Relaxed surfaces of KNaNb2Te4 (P-3m1)

Miller indices refer to the conventional cell with roughly a = 3.8 Å, c = 16.7 Å. A slab's termination, or an adsorbate's site, needn't be the most stable one. Unless it was free, the lattice is the bulk crystal's, which may come from another functional.

A (0001) slab (2 K, 2 Na, 4 Nb and 8 Te atoms), relaxed in r2SCAN+rVV10:
16
Lattice="3.8221 0 0 0 6.6201 0 0 0 32.2717" pbc="T T F"
K 0 6.59 7.936
Te 0 2.231 10.374
Te 1.911 5.49 10.411
Nb 0 0.018 12.132
Nb 1.911 3.288 12.145
Te 0 2.202 13.906
Te 1.911 5.517 13.887
Na 1.911 3.319 16.14
Na 0 6.612 16.132
Te 1.911 1.108 18.366
Te 0 4.414 18.384
Nb 0 0.022 20.127
Nb 1.911 3.292 20.139
Te 1.911 1.079 21.897
Te 0 4.441 21.86
K 1.911 3.34 24.335

A (0001) slab (1 K, 1 Na, 2 Nb and 4 Te atoms), relaxed in r2SCAN+rVV10 with the first 3 atoms held:
8
Lattice="3.8221 0 0 -1.9111 3.3101 0 0 0 29.6583" pbc="T T F"
Nb 0 0 12.144
Te 0 2.207 13.9
Na 0 0 16.136
K 0 0 7.776
Te 0 2.207 10.39
Te 1.911 1.103 18.359
Nb 0 0 20.123
Te 1.911 1.103 21.875
